Relaxed structures from a DFT study of these cases:
- an O vacancy with added F near the interface of amorphous Al2O3 on amorphous InGaZnO4
- an O vacancy near the interface of amorphous Al2O3 on amorphous InGaZnO4

They can include metastable forms and reference structures, such as a clean host or a free molecule. Learned potentials proposed many of the starting structures, and made any amorphous part.

A periodic cell (Al52FGa20In20O158Zn20, charge +1), relaxed in r2SCAN:
271
Lattice="11 0 0 0 11 0 0 0 25.6374" pbc="T T T"
O 7.575 9.48 0.217
Ga 8.284 3.742 0.313
O 0.291 9.914 0.251
In 2.569 3.927 0.5
Zn 6.937 0.248 0.677
Zn 3.569 0.517 0.698
O 5.7 7.173 0.672
Ga 5.685 5.279 1.066
O 8.962 5.316 1.107
In 3.565 7.491 1.1
In 9.41 9.095 1.053
O 5.856 3.222 1.164
In 10.947 6.138 1.183
O 1.381 7.714 1.154
O 3.834 5.359 1.323
O 9.084 2.702 1.647
O 3.351 9.796 1.621
O 0.402 0.971 1.749
O 3.095 2.188 1.653
Zn 10.995 2.892 1.665
Zn 1.473 9.636 1.864
O 0.924 4.478 2.202
O 5.805 0.31 2.318
O 8.798 10.623 2.445
O 9.626 7.543 2.531
Ga 5.759 2.128 2.577
O 6.378 5.502 2.86
Zn 8.44 5.806 2.97
Ga 10.368 0.303 3.101
O 4.215 7.633 3.113
Ga 2.852 2.02 3.454
O 0.392 9.726 3.514
In 4.28 9.858 3.526
Zn 8.848 2.849 3.566
O 7.121 2.105 3.84
O 0.997 6.697 3.759
O 4.583 2.71 3.906
Zn 4.916 4.67 3.936
Ga 1.304 4.853 4.013
Ga 10.7 7.988 3.974
In 7.322 10.884 4.065
O 2.903 0.352 4.166
O 6.12 9.226 4.168
O 9.35 4.548 4.261
Zn 2.804 7.129 4.304
In 5.981 7.21 4.273
O 1.607 2.989 4.351
O 10.111 1.476 4.497
O 3.172 5.198 4.598
O 7.896 6.847 5
O 2.949 8.847 5.147
Zn 1.595 10.217 5.064
Ga 5.858 2.4 5.505
O 8.675 10.102 5.488
O 6.008 0.546 5.648
O 6.076 4.348 5.557
Zn 0.256 2.893 5.75
O 10.591 8.131 5.777
O 0.885 4.898 5.967
In 8.253 4.943 5.956
O 5.019 6.857 6.169
F 7.689 2.429 6.285
In 2.871 4.114 6.443
In 9.736 0.573 6.458
In 8.596 8.232 6.54
O 4.264 2.443 6.649
Zn 0.261 6.542 6.728
O 0.755 10.752 6.722
In 3.811 8.296 6.982
Zn 2.882 0.973 7.081
O 1.67 2.523 7.227
O 9.986 2.595 7.187
Zn 5.683 5.425 7.343
O 9.392 6.305 7.377
O 4.064 10.39 7.356
O 1.697 7.707 7.621
In 6.335 10.847 7.561
O 7.423 4.538 7.848
O 6.993 8.822 7.75
Ga 0.772 9.329 7.901
O 8.402 0.422 8.098
O 4.037 4.583 8.156
In 8.109 2.58 8.461
O 6.103 1.86 8.636
Ga 4.45 2.711 8.597
O 10.083 9.075 8.651
In 0.307 3.014 8.836
Zn 8.6 5.54 9.037
O 4.155 8.332 9.1
O 3.362 1.169 9.189
O 5.893 6.171 9.22
Ga 3.864 10.233 9.26
O 1.913 9.765 9.366
Zn 2.194 7.659 9.608
In 6.306 8.198 9.636
O 10.946 1.146 9.693
O 9.435 3.825 9.651
O 5.717 10.373 9.775
In 9.346 10.909 9.933
O 1.715 3.896 10.051
Zn 1.658 0.507 10.159
Ga 4.583 5.289 10.163
O 8.295 7.082 10.222
Ga 9.964 7.925 10.155
O 4.557 3.422 10.407
O 0.453 6.924 10.377
Zn 6.15 1.216 10.53
O 8.083 1.49 10.566
O 3.145 6.408 10.745
Ga 2.918 2.987 11.213
O 9.735 9.386 11.313
In 1.207 5.347 11.597
O 2.209 1.398 11.74
In 9.201 2.819 11.701
O 3.395 9.372 11.799
O 5.419 5.903 11.906
Zn 7.508 6.277 11.941
Ga 4.228 7.512 11.918
O 5.905 8.467 11.951
O 5.243 1.21 12.208
O 10.932 3.718 12.269
O 8.155 4.55 12.383
Zn 5.016 10.321 12.394
O 2.857 4.247 12.549
O 10.136 1.097 12.794
Ga 0.957 1.25 13.062
Ga 9.802 8.938 13.102
O 8.312 7.735 13.209
Ga 2.309 9.123 13.307
Zn 4.401 4.932 13.37
O 0.566 8.284 13.397
O 3.301 7.355 13.475
Ga 5.947 2.041 13.65
O 0.619 5.625 13.633
O 7.798 2.197 13.748
Ga 6.709 8.437 13.76
O 1.548 10.743 13.919
O 5.897 3.86 13.951
Al 7.782 4.069 14.047
Al 0.082 4.018 14.079
O 6.264 10.192 14.052
O 1.047 2.548 14.312
Al 0.675 7.001 14.638
O 9.498 9.931 14.595
In 9.31 1.064 14.784
O 9.453 3.823 14.838
O 7.483 5.585 15.027
O 3.15 9.237 15.081
O 5.758 7.615 15.216
O 5.336 1.468 15.344
O 4.156 5.699 15.312
Al 3.684 7.515 15.303
O 10.233 7.241 15.601
O 2.01 6.791 15.723
Al 1.983 10.434 15.659
Al 6.193 10.939 15.655
O 3.095 3.413 15.834
Al 5.848 5.705 15.823
Al 8.67 6.493 16.032
Al 1.434 2.533 16.075
O 0.686 4.282 16.064
Al 2.48 5.064 16.069
Al 9.853 8.978 16.062
O 7.834 0.319 16.213
O 2.27 1.007 16.302
O 10.556 1.886 16.436
Al 4.616 2.763 16.402
O 8.21 8.243 16.358
O 0.492 9.666 16.369
Al 9.835 3.58 16.66
O 5.773 4.101 16.745
O 5.549 9.76 16.788
Al 6.536 8.228 16.93
O 8.097 2.812 17.233
O 8.947 5.154 17.189
O 3.984 7.668 17.285
O 6.66 6.394 17.366
Al 7.299 4.327 17.614
O 2.748 10.164 17.68
Al 7.914 1.155 17.771
O 2.532 5.224 17.846
Al 4.213 9.315 17.847
O 4.321 1.937 17.918
Al 2.655 1.062 18.139
O 1.555 2.588 18.056
Al 1.002 9.59 18.082
Al 2.756 6.887 18.329
O 10.337 3.519 18.491
O 6.505 0.538 18.646
Al 1.176 4.311 18.638
O 1.387 7.951 18.56
O 10.201 9.101 18.558
O 9.345 0.817 18.747
Al 10.907 1.797 18.654
O 6.764 8.509 18.711
O 0.893 0.214 18.832
O 0.132 5.751 18.906
Al 7.215 6.793 19.145
Al 9.464 5.045 19.219
O 7.484 4.745 19.326
O 8.958 6.838 19.339
Al 10.707 7.447 19.266
Al 5.138 1.522 19.466
O 4.565 9.351 19.634
Al 9.49 10.308 19.659
Al 6.397 9.974 19.794
O 3.353 0.902 19.879
O 3.471 6.747 19.944
O 1.887 4.247 20.344
O 5.961 6.394 20.347
O 0.458 1.922 20.454
O 6.004 2.809 20.453
O 8.006 10.185 20.519
Al 0.99 0.204 20.724
Al 4.855 7.769 20.75
Al 6.165 4.628 20.786
O 5.578 0.359 20.877
O 9.78 4.703 20.949
O 2.089 9.766 20.853
Al 3.777 10.494 20.944
O 0.128 7.476 21.002
Al 2.964 5.478 21.051
O 10.464 10.363 21.085
Al 1.312 3.004 21.485
O 6.211 8.784 21.462
O 4.387 4.578 21.633
Al 6.605 1.661 21.824
Al 0.061 5.771 21.828
Al 1.689 8.191 21.787
O 3.622 8.228 22.023
O 1.828 6.287 22.145
Al 7.601 9.618 22.145
O 8.275 2.338 22.255
O 7.197 4.859 22.299
Al 8.872 4.186 22.396
O 1.013 0.474 22.54
O 2.705 2.457 22.5
O 0.455 3.987 22.648
O 3.878 10.932 22.759
Al 4.152 3.377 22.92
Al 10.62 10.246 22.88
O 6.99 0.102 23.014
O 9.072 9.078 22.994
O 5.623 2.412 23.127
O 9.788 5.947 23.091
Al 2.484 0.857 23.318
O 0.779 8.859 23.283
O 5.027 6.423 23.617
Al 6.588 5.757 23.711
Al 4.147 7.893 23.654
Al 5.354 10.814 23.748
Al 9.278 7.465 23.775
Al 8.715 1.719 23.877
O 10.012 0.531 24.194
O 9.321 3.542 24.209
O 7.581 7.164 24.205
Al 0.105 3.936 24.344
O 5.359 9.111 24.263
O 4.06 3.474 24.687
O 2.826 8.027 24.782
O 2.163 0.538 24.98
Al 5.713 2.637 25.018
Al 1.047 8.391 25.028
O 6.702 4.603 25.091
O 5.199 0.809 25.222
O 7.517 1.953 25.19
O 0.994 5.153 25.228
O 10.268 7.664 25.238
Al 6.556 8.214 25.221
O 0.592 2.581 25.361
Al 0.457 0.745 25.517

A periodic cell (Al52FGa20In20O158Zn20, charge +1), relaxed in r2SCAN:
271
Lattice="11 0 0 0 11 0 0 0 25.6374" pbc="T T T"
O 7.564 9.492 0.201
O 0.266 9.925 0.225
Ga 8.292 3.743 0.272
In 2.566 3.959 0.477
O 5.686 7.201 0.631
Zn 6.931 0.253 0.695
Zn 3.541 0.551 0.667
Ga 5.677 5.313 1.044
O 8.972 5.336 1.004
In 9.397 9.1 1.031
In 10.945 6.152 1.133
In 3.564 7.528 1.064
O 1.379 7.73 1.124
O 5.835 3.24 1.171
O 3.827 5.398 1.308
O 3.077 2.218 1.631
O 9.071 2.69 1.603
Zn 10.974 2.901 1.62
O 3.31 9.822 1.577
O 0.38 0.976 1.724
Zn 1.435 9.655 1.84
O 0.909 4.484 2.158
O 5.771 0.291 2.341
O 8.744 10.613 2.439
O 9.602 7.541 2.507
Ga 5.762 2.126 2.568
O 6.387 5.61 2.825
Zn 8.418 5.802 2.834
Ga 10.315 0.326 3.057
O 4.278 7.721 3.076
Ga 2.826 2.05 3.425
Zn 8.818 2.908 3.502
O 0.338 9.741 3.478
In 4.231 9.912 3.466
O 1.014 6.734 3.705
O 7.15 2.068 3.787
O 4.577 2.701 3.902
Zn 4.966 4.719 3.927
Ga 1.281 4.886 3.949
Ga 10.683 7.987 3.949
O 2.868 0.39 4.149
In 7.336 10.938 4.131
O 9.316 4.615 4.184
Zn 2.848 7.125 4.244
In 6.009 7.366 4.255
O 1.603 3.019 4.351
O 10.066 1.478 4.474
O 3.17 5.194 4.527
O 5.959 9.431 4.498
O 7.868 6.994 5.044
Zn 1.535 10.248 5.008
O 2.872 8.871 5.056
O 6.254 4.263 5.379
Ga 5.739 2.489 5.513
O 8.718 10.059 5.468
Zn 0.082 2.923 5.65
O 10.598 8.123 5.756
O 0.768 4.892 5.861
In 8.19 5.077 5.857
O 6.61 0.955 5.97
O 4.925 6.907 6.066
In 2.72 4.025 6.316
In 9.755 0.508 6.474
O 4.16 2.404 6.615
In 8.636 8.273 6.623
Zn 0.293 6.549 6.681
O 0.784 10.72 6.731
In 3.767 8.412 6.865
Zn 2.768 0.969 7.123
O 1.484 2.475 7.135
O 9.774 2.527 7.087
O 4.127 10.455 7.306
O 9.431 6.349 7.382
Zn 5.149 5.76 7.543
O 1.708 7.697 7.582
In 6.35 10.809 7.659
O 7.854 4.406 7.782
O 7.002 8.797 7.825
F 5.823 3.974 7.888
Ga 0.793 9.303 7.927
O 3.561 4.639 8.108
O 8.448 0.333 8.158
Ga 4.476 2.753 8.536
In 8.098 2.459 8.553
O 6.09 1.71 8.72
O 10.111 9.025 8.664
In 0.266 2.969 8.781
Zn 8.754 5.49 9.037
O 4.149 8.307 8.962
O 3.33 1.188 9.147
Ga 3.855 10.22 9.223
O 5.879 6.142 9.32
O 1.951 9.757 9.357
Zn 2.297 7.527 9.527
O 10.958 1.084 9.611
O 9.487 3.748 9.699
In 6.261 8.165 9.687
O 5.649 10.303 9.865
In 9.376 10.866 10.002
O 1.662 3.833 10.06
Zn 1.664 0.493 10.157
O 8.391 6.977 10.237
Ga 10.031 7.871 10.173
O 4.555 3.423 10.347
O 0.535 6.881 10.357
Ga 4.731 5.265 10.459
Zn 6.135 1.171 10.592
O 8.091 1.449 10.614
O 3.234 6.405 10.8
Ga 2.926 2.949 11.172
O 9.776 9.327 11.336
In 1.258 5.329 11.626
O 2.218 1.368 11.736
In 9.218 2.788 11.757
O 3.405 9.339 11.841
Zn 7.587 6.261 11.988
Ga 4.242 7.504 12.016
O 5.921 8.451 11.977
O 5.473 5.906 12.09
O 5.225 1.204 12.25
O 10.937 3.738 12.285
O 8.14 4.498 12.398
Zn 5.011 10.305 12.412
O 2.903 4.207 12.499
O 10.157 1.055 12.783
Ga 0.977 1.235 13.073
Ga 9.821 8.917 13.14
O 8.329 7.722 13.233
Ga 2.307 9.103 13.335
O 0.571 8.257 13.424
Zn 4.365 4.866 13.484
O 3.265 7.332 13.532
Ga 5.961 2.006 13.693
O 0.688 5.603 13.674
O 7.818 2.16 13.764
Ga 6.72 8.418 13.786
O 1.553 10.727 13.933
O 5.901 3.81 14.016
Al 0.094 4.009 14.098
Al 7.772 4.042 14.069
O 6.278 10.176 14.065
O 1.032 2.526 14.327
O 9.509 9.912 14.628
Al 0.689 6.986 14.675
In 9.332 1.038 14.8
O 9.458 3.817 14.847
O 7.482 5.572 15.036
O 3.167 9.235 15.103
O 5.757 7.599 15.23
Al 3.681 7.51 15.344
O 5.338 1.436 15.378
O 4.15 5.692 15.354
O 10.237 7.226 15.626
Al 1.996 10.427 15.673
Al 6.204 10.916 15.672
O 3.098 3.406 15.829
Al 5.851 5.692 15.841
O 2.009 6.79 15.783
Al 8.67 6.479 16.042
Al 1.435 2.521 16.082
O 0.688 4.268 16.081
Al 2.477 5.052 16.095
Al 9.859 8.964 16.113
O 7.843 0.298 16.226
O 2.276 1.002 16.309
Al 4.617 2.752 16.411
O 8.206 8.226 16.361
O 0.51 9.651 16.372
O 10.556 1.872 16.456
Al 9.829 3.567 16.669
O 5.766 4.093 16.771
O 5.553 9.742 16.799
Al 6.536 8.212 16.943
O 8.091 2.8 17.233
O 8.94 5.14 17.198
O 3.989 7.661 17.303
O 6.658 6.384 17.378
Al 7.295 4.312 17.628
O 2.752 10.159 17.689
Al 7.906 1.146 17.776
O 4.309 1.935 17.928
O 2.54 5.207 17.866
Al 4.215 9.309 17.855
Al 2.652 1.057 18.147
O 1.553 2.581 18.058
Al 1.011 9.583 18.084
Al 2.749 6.877 18.333
O 10.33 3.509 18.495
O 10.185 9.09 18.518
O 6.493 0.532 18.647
Al 10.898 1.786 18.64
Al 1.169 4.301 18.639
O 1.385 7.947 18.571
O 9.337 0.807 18.747
O 6.766 8.501 18.72
O 0.886 0.206 18.823
O 0.127 5.745 18.889
Al 9.463 5.04 19.214
Al 7.214 6.784 19.152
O 7.481 4.736 19.335
O 8.955 6.832 19.334
Al 10.702 7.436 19.259
Al 5.125 1.513 19.471
O 4.565 9.347 19.635
Al 9.481 10.292 19.642
Al 6.392 9.969 19.795
O 3.347 0.888 19.887
O 3.469 6.745 19.948
O 1.88 4.246 20.343
O 5.957 6.389 20.349
O 0.45 1.917 20.442
O 5.989 2.805 20.446
O 8.002 10.182 20.513
Al 0.981 0.201 20.711
Al 4.855 7.765 20.747
Al 6.154 4.623 20.782
O 2.073 9.762 20.838
O 5.576 0.353 20.882
O 9.776 4.702 20.942
O 0.116 7.472 20.993
Al 3.765 10.472 20.95
Al 2.958 5.475 21.051
O 10.459 10.35 21.064
Al 1.302 2.999 21.473
O 6.211 8.781 21.462
O 4.381 4.572 21.629
Al 6.595 1.663 21.808
Al 0.06 5.77 21.82
Al 1.676 8.187 21.769
O 3.618 8.261 22.003
O 1.829 6.293 22.142
Al 7.596 9.622 22.14
O 8.26 2.337 22.229
O 7.187 4.854 22.293
Al 8.861 4.18 22.379
O 0.998 0.473 22.525
O 2.695 2.454 22.491
O 0.456 3.99 22.631
O 3.869 10.939 22.759
Al 4.143 3.368 22.909
Al 10.608 10.243 22.86
O 7.002 0.114 23.016
O 9.066 9.078 22.984
O 5.608 2.394 23.122
O 9.79 5.942 23.088
Al 2.467 0.856 23.302
O 0.77 8.864 23.263
O 5.023 6.45 23.583
Al 4.146 7.922 23.63
Al 6.575 5.765 23.693
Al 5.353 10.847 23.742
Al 8.681 1.701 23.849
Al 9.276 7.462 23.757
O 9.991 0.531 24.17
O 9.308 3.533 24.175
O 7.576 7.169 24.183
O 5.357 9.138 24.24
Al 0.09 3.944 24.32
O 4.055 3.485 24.675
O 2.823 8.055 24.755
O 2.138 0.544 24.961
Al 5.707 2.656 25.018
Al 1.042 8.409 25.003
O 6.676 4.607 25.076
O 5.194 0.822 25.232
O 7.499 1.963 25.175
O 0.997 5.16 25.193
O 10.266 7.676 25.217
Al 6.553 8.231 25.184
O 0.574 2.587 25.333
Al 0.43 0.755 25.488

A periodic cell (Al52FGa20In20O158Zn20, net moment 1 μB), relaxed in r2SCAN:
271
Lattice="11 0 0 0 11 0 0 0 25.6374" pbc="T T T"
O 7.575 9.481 0.214
Ga 8.291 3.743 0.334
O 0.291 9.916 0.251
In 2.565 3.924 0.499
Zn 6.95 0.257 0.673
Zn 3.573 0.515 0.696
O 5.7 7.173 0.668
Ga 5.686 5.279 1.063
O 8.961 5.326 1.103
In 3.565 7.49 1.099
In 9.41 9.092 1.052
O 5.859 3.22 1.163
In 10.943 6.136 1.182
O 1.38 7.714 1.151
O 3.834 5.358 1.313
O 3.101 2.187 1.649
O 9.075 2.663 1.638
O 3.352 9.795 1.618
Zn 10.978 2.895 1.666
O 0.412 0.973 1.751
Zn 1.474 9.638 1.863
O 0.926 4.474 2.197
O 5.809 0.309 2.309
O 8.802 10.614 2.447
O 9.628 7.546 2.532
Ga 5.76 2.126 2.576
O 6.377 5.499 2.857
Zn 8.442 5.801 2.968
Ga 10.369 0.306 3.097
O 4.212 7.631 3.11
Ga 2.85 2.017 3.449
O 0.395 9.727 3.512
In 4.281 9.853 3.525
Zn 8.845 2.852 3.554
O 7.12 2.101 3.84
O 0.998 6.694 3.753
O 4.581 2.704 3.903
Zn 4.92 4.664 3.94
Ga 1.308 4.85 4.01
Ga 10.705 7.988 3.972
O 6.126 9.219 4.148
In 7.323 10.882 4.065
O 2.901 0.348 4.158
O 1.605 2.984 4.344
O 9.349 4.545 4.265
Zn 2.804 7.126 4.307
In 5.98 7.205 4.27
O 10.109 1.471 4.497
O 3.174 5.192 4.597
O 7.894 6.846 5
Zn 1.595 10.216 5.065
O 2.951 8.847 5.151
Ga 5.858 2.393 5.504
O 8.668 10.102 5.495
O 5.998 0.536 5.64
O 6.082 4.339 5.552
Zn 0.25 2.894 5.745
O 10.596 8.132 5.773
O 0.886 4.895 5.961
In 8.252 4.944 5.96
O 5.017 6.853 6.165
F 7.683 2.404 6.292
In 2.871 4.108 6.443
In 9.733 0.573 6.458
In 8.601 8.227 6.538
O 4.265 2.44 6.649
Zn 0.259 6.538 6.726
O 0.751 10.747 6.722
In 3.813 8.293 6.983
Zn 2.886 0.972 7.082
O 1.668 2.518 7.221
O 9.981 2.594 7.187
Zn 5.681 5.42 7.345
O 9.391 6.306 7.378
O 4.067 10.389 7.355
O 1.696 7.702 7.622
In 6.339 10.845 7.555
O 6.994 8.82 7.747
O 7.42 4.528 7.849
Ga 0.772 9.325 7.901
O 8.403 0.418 8.104
O 4.035 4.58 8.155
In 8.109 2.579 8.463
O 6.103 1.855 8.637
Ga 4.454 2.712 8.595
O 10.086 9.073 8.656
In 0.309 3.01 8.832
Zn 8.601 5.537 9.038
O 4.159 8.331 9.096
O 3.367 1.167 9.192
O 5.896 6.168 9.224
Ga 3.869 10.23 9.258
O 1.916 9.763 9.364
Zn 2.192 7.653 9.608
In 6.306 8.194 9.633
O 10.95 1.139 9.688
O 9.441 3.822 9.651
O 5.721 10.369 9.781
In 9.347 10.909 9.939
O 1.72 3.893 10.041
Zn 1.661 0.503 10.16
Ga 4.588 5.29 10.172
O 8.292 7.083 10.224
Ga 9.962 7.92 10.158
O 4.561 3.421 10.406
O 0.449 6.919 10.384
Zn 6.151 1.215 10.532
O 8.084 1.491 10.57
O 3.146 6.407 10.746
Ga 2.917 2.984 11.209
O 9.736 9.383 11.316
In 1.209 5.336 11.596
O 2.208 1.395 11.741
In 9.207 2.823 11.699
O 3.392 9.37 11.801
O 5.417 5.906 11.91
Zn 7.504 6.268 11.938
Ga 4.227 7.506 11.922
O 5.901 8.47 11.956
O 5.243 1.209 12.212
O 10.948 3.7 12.265
O 8.153 4.543 12.384
Zn 5.017 10.319 12.388
O 2.855 4.239 12.546
O 10.131 1.085 12.792
Ga 0.951 1.253 13.06
Ga 9.8 8.937 13.106
O 8.31 7.734 13.21
Ga 2.308 9.121 13.309
Zn 4.396 4.921 13.373
O 0.563 8.281 13.402
O 3.296 7.356 13.479
O 0.613 5.619 13.635
Ga 5.943 2.038 13.657
O 7.794 2.189 13.756
Ga 6.705 8.433 13.759
O 1.547 10.742 13.919
O 5.893 3.854 13.964
Al 7.777 4.062 14.044
Al 0.081 4.008 14.071
O 6.265 10.189 14.055
O 1.035 2.537 14.322
Al 0.671 6.994 14.639
O 9.498 9.928 14.601
In 9.313 1.065 14.784
O 9.453 3.813 14.837
O 7.482 5.581 15.025
O 3.147 9.234 15.086
O 5.755 7.611 15.216
O 4.152 5.696 15.315
Al 3.679 7.511 15.304
O 5.332 1.46 15.351
O 10.23 7.238 15.604
O 2.006 6.787 15.725
Al 1.979 10.433 15.658
Al 6.194 10.934 15.657
O 3.093 3.409 15.836
Al 5.846 5.695 15.82
Al 8.666 6.489 16.035
Al 1.429 2.529 16.078
O 0.685 4.277 16.072
Al 2.477 5.059 16.073
Al 9.851 8.974 16.068
O 7.834 0.313 16.216
O 2.267 1.004 16.306
Al 4.613 2.759 16.405
O 8.207 8.239 16.359
O 0.492 9.663 16.372
O 10.553 1.879 16.452
Al 9.835 3.576 16.662
O 5.769 4.097 16.751
O 5.546 9.755 16.787
Al 6.531 8.222 16.929
O 8.092 2.805 17.234
O 8.941 5.146 17.186
O 3.982 7.664 17.288
O 6.657 6.39 17.362
Al 7.297 4.321 17.616
O 2.748 10.163 17.685
Al 7.912 1.15 17.773
O 2.536 5.22 17.848
Al 4.211 9.31 17.847
O 4.318 1.934 17.922
Al 2.651 1.06 18.143
O 1.554 2.588 18.059
Al 1.002 9.587 18.086
Al 2.754 6.882 18.334
O 10.331 3.515 18.493
O 6.501 0.532 18.646
Al 10.903 1.795 18.648
Al 1.17 4.314 18.636
O 1.39 7.951 18.562
O 10.201 9.099 18.558
O 6.758 8.504 18.709
O 0.89 0.212 18.831
O 9.34 0.813 18.752
O 0.128 5.752 18.883
Al 7.214 6.788 19.144
Al 9.469 5.049 19.215
O 7.481 4.741 19.326
O 8.953 6.837 19.331
Al 10.708 7.441 19.276
Al 5.136 1.516 19.47
O 4.562 9.346 19.634
Al 9.489 10.303 19.661
Al 6.393 9.968 19.794
O 3.351 0.895 19.883
O 3.469 6.744 19.949
O 1.882 4.25 20.345
O 5.96 6.39 20.346
O 0.457 1.922 20.451
O 6.006 2.803 20.453
O 8.003 10.177 20.516
Al 0.986 0.205 20.725
Al 6.166 4.625 20.786
Al 4.853 7.763 20.751
O 5.576 0.354 20.877
O 9.785 4.709 20.944
O 2.079 9.763 20.851
Al 3.769 10.482 20.947
O 0.12 7.481 21.004
Al 2.958 5.478 21.061
O 10.456 10.375 21.089
Al 1.305 3.007 21.483
O 6.211 8.778 21.46
O 4.387 4.573 21.629
Al 6.608 1.658 21.826
Al 0.066 5.788 21.82
Al 1.675 8.178 21.782
O 3.622 8.238 22.019
Al 7.599 9.615 22.143
O 1.835 6.281 22.163
O 8.278 2.339 22.257
O 7.201 4.859 22.298
Al 8.884 4.197 22.395
O 1.014 0.475 22.54
O 2.702 2.46 22.498
O 0.444 3.979 22.649
O 3.875 10.934 22.758
Al 4.151 3.377 22.918
Al 10.62 10.247 22.881
O 6.983 0.096 23.008
O 9.07 9.08 22.996
O 5.623 2.412 23.124
O 9.789 5.945 23.091
Al 2.482 0.86 23.317
O 0.778 8.862 23.285
O 5.029 6.424 23.605
Al 4.144 7.891 23.649
Al 6.588 5.755 23.71
Al 5.351 10.813 23.747
Al 9.28 7.465 23.772
Al 8.725 1.734 23.882
O 10.014 0.536 24.196
O 9.322 3.545 24.215
O 7.58 7.165 24.2
Al 0.104 3.941 24.345
O 5.357 9.109 24.259
O 4.06 3.473 24.685
O 2.828 8.029 24.782
O 2.164 0.541 24.979
Al 5.717 2.64 25.015
Al 1.047 8.392 25.027
O 6.701 4.601 25.09
O 5.198 0.81 25.217
O 7.513 1.95 25.181
O 0.994 5.157 25.227
O 10.269 7.667 25.235
Al 6.556 8.215 25.219
O 0.597 2.585 25.362
Al 0.46 0.748 25.522
